Relaxed structures from a DFT study of Tc on Ga's site in Ga2O3 (C2/m)

They can include metastable forms and reference structures, such as a clean host or a free molecule. Learned potentials proposed many of the starting structures, and made any amorphous part.

A periodic cell (Ga67O102Tc, net moment 2 μB), relaxed in HSE06:
170
Lattice="-3.3507 -4.5598 -11.2842 -1.3888 -12.1593 5.641 -10.8679 6.0797 -5.6454" pbc="T T T"
Ga -13.518 1.517 -15.267
O -13.063 -4.561 -13.497
O -13.068 -1.521 -13.495
O -13.059 1.52 -13.492
Ga -10.179 -3.047 -12.952
Ga -10.185 -0.013 -12.954
O -9.187 -4.563 -12.663
O -9.192 -1.529 -12.661
Ga -13.403 -6.082 -12.339
Ga -13.405 -3.043 -12.338
Ga -13.404 0 -12.335
O -11.516 -6.083 -11.656
O -11.521 -3.041 -11.655
O -11.522 -0.005 -11.651
O -5.386 -4.562 -11.648
O -13.567 -7.602 -10.931
O -7.44 -6.079 -10.926
O -13.57 -4.559 -10.932
O -7.441 -3.046 -10.922
O -13.573 -1.52 -10.929
Ga -11.683 -4.554 -10.251
Ga -11.683 -10.647 -10.249
Ga -11.677 -7.6 -10.246
Ga -5.552 -6.079 -10.24
Ga -5.547 -3.042 -10.239
Ga -11.686 -1.517 -10.244
Ga -11.684 1.52 -10.241
O -9.766 -7.6 -9.904
O -3.64 -6.081 -9.913
O -9.776 -4.554 -9.927
O -9.776 -1.519 -9.919
O -9.775 1.515 -9.914
Ga -8.783 -9.128 -9.626
Ga -8.783 -6.072 -9.628
Ga -8.787 -3.037 -9.627
Ga -8.784 -0.003 -9.627
O -12.029 -12.167 -9.088
O -12.036 -9.127 -9.099
O -5.898 -7.6 -9.083
O -12.037 -6.073 -9.1
O -5.885 -4.559 -9.082
O -12.032 -3.035 -9.089
O -5.887 -1.524 -9.081
O -12.03 0.003 -9.085
O -12.014 3.045 -9.085
O -8.327 -12.189 -7.851
O -8.321 -9.203 -7.862
O -8.321 -5.998 -7.863
O -8.327 -3.011 -7.854
O -8.326 0.01 -7.852
Ga -5.437 -10.645 -7.305
Ga -11.596 -9.143 -7.325
Ga -5.416 -7.6 -7.318
Ga -11.596 -6.057 -7.325
Ga -5.437 -4.556 -7.305
Ga -11.577 -3.028 -7.313
Ga -5.436 -1.519 -7.306
Ga -11.572 0.006 -7.31
Ga -11.568 3.042 -7.308
O -10.637 -7.6 -7.06
O -4.445 -12.164 -7.019
O -10.595 -10.651 -7.023
O -4.447 -9.125 -7.018
O -4.445 -6.075 -7.018
O -10.596 -4.548 -7.025
O -4.445 -3.037 -7.017
O -10.584 -1.512 -7.022
O -10.581 1.523 -7.019
O -10.577 4.56 -7.023
Ga -8.667 -13.698 -6.688
Ga -8.672 -10.684 -6.687
Ga -8.673 -4.517 -6.69
Ga -2.54 -3.039 -6.686
Ga -8.67 -1.503 -6.692
Ga -8.669 1.524 -6.691
Tc -8.671 -7.6 -6.633
O -6.773 -13.689 -6.005
O -6.761 -10.66 -5.995
O -12.911 -9.124 -6.006
O -6.739 -7.6 -5.992
O -12.911 -6.075 -6.006
O -6.762 -4.541 -5.998
O -6.776 -1.511 -6.008
O -6.778 1.52 -6.006
O -8.829 -12.182 -5.281
O -8.821 -9.212 -5.268
O -8.821 -5.988 -5.269
O -2.702 -4.559 -5.28
O -8.83 -3.018 -5.285
O -2.697 -1.518 -5.279
O -8.832 0.005 -5.285
O -8.831 3.038 -5.285
Ga -6.931 -12.169 -4.599
Ga -6.928 -9.146 -4.579
Ga -13.062 -7.598 -4.604
Ga -6.93 -6.055 -4.58
Ga -6.934 -3.031 -4.603
Ga -6.94 0.001 -4.6
Ga -6.943 3.035 -4.601
O -5.023 -15.201 -4.271
O -5.02 -12.166 -4.266
O -5.023 -9.124 -4.263
O -11.136 -7.599 -4.296
O -5.024 -6.078 -4.265
O -11.162 -4.553 -4.273
O -5.024 -3.035 -4.269
O -11.161 -1.518 -4.277
O -5.029 0 -4.27
O -11.161 1.521 -4.274
Ga -4.032 -13.684 -3.979
Ga -4.033 -10.645 -3.979
Ga -10.171 -9.129 -3.979
Ga -4.038 -7.6 -3.98
Ga -10.171 -6.068 -3.979
Ga -4.039 -4.555 -3.979
Ga -10.171 -3.035 -3.987
Ga -4.036 -1.516 -3.98
Ga -10.173 0.001 -3.986
Ga -10.17 3.039 -3.986
O -7.291 -7.6 -3.451
O -7.272 -10.656 -3.429
O -7.273 -4.544 -3.432
O -7.281 -1.517 -3.442
O -7.287 1.517 -3.442
O -3.576 -13.68 -2.203
O -3.581 -10.641 -2.202
O -9.714 -9.118 -2.208
O -3.584 -7.599 -2.205
O -9.712 -6.079 -2.208
O -3.583 -4.559 -2.205
O -9.712 -3.041 -2.213
O -3.579 -1.522 -2.206
O -3.582 1.509 -2.206
Ga -6.821 -10.643 -1.655
Ga -6.831 -7.599 -1.672
Ga -6.821 -4.556 -1.658
Ga -6.825 -1.521 -1.668
O -5.834 -12.162 -1.369
O -5.84 -9.117 -1.38
O -5.839 -6.082 -1.384
O -11.964 -4.561 -1.379
O -5.834 -3.037 -1.369
Ga -10.057 -7.598 -1.05
Ga -10.053 -4.558 -1.051
Ga -3.927 -12.161 -1.044
Ga -3.929 -9.118 -1.046
Ga -3.928 -6.08 -1.048
Ga -3.924 -3.04 -1.047
Ga -3.926 -0.006 -1.046
O -2.044 -9.114 -0.363
O -8.169 -7.602 -0.372
O -2.042 -6.077 -0.364
O -8.165 -4.559 -0.368
O -2.038 -3.039 -0.363
O -4.092 -10.637 0.363
O -4.094 -7.598 0.362
O -10.22 -6.085 0.354
O -4.092 -4.56 0.357
Ga -2.205 -10.636 1.046
Ga -2.205 -7.6 1.046
Ga -2.205 -4.562 1.044
O -6.422 -9.124 1.366
O -6.425 -6.087 1.357
Ga -5.432 -10.64 1.662
Ga -5.436 -7.604 1.659
O -2.533 -12.161 2.201
O -2.545 -9.119 2.204
O -2.539 -6.081 2.203
Ga -2.086 -12.159 3.978
Ga -2.085 -9.122 3.978
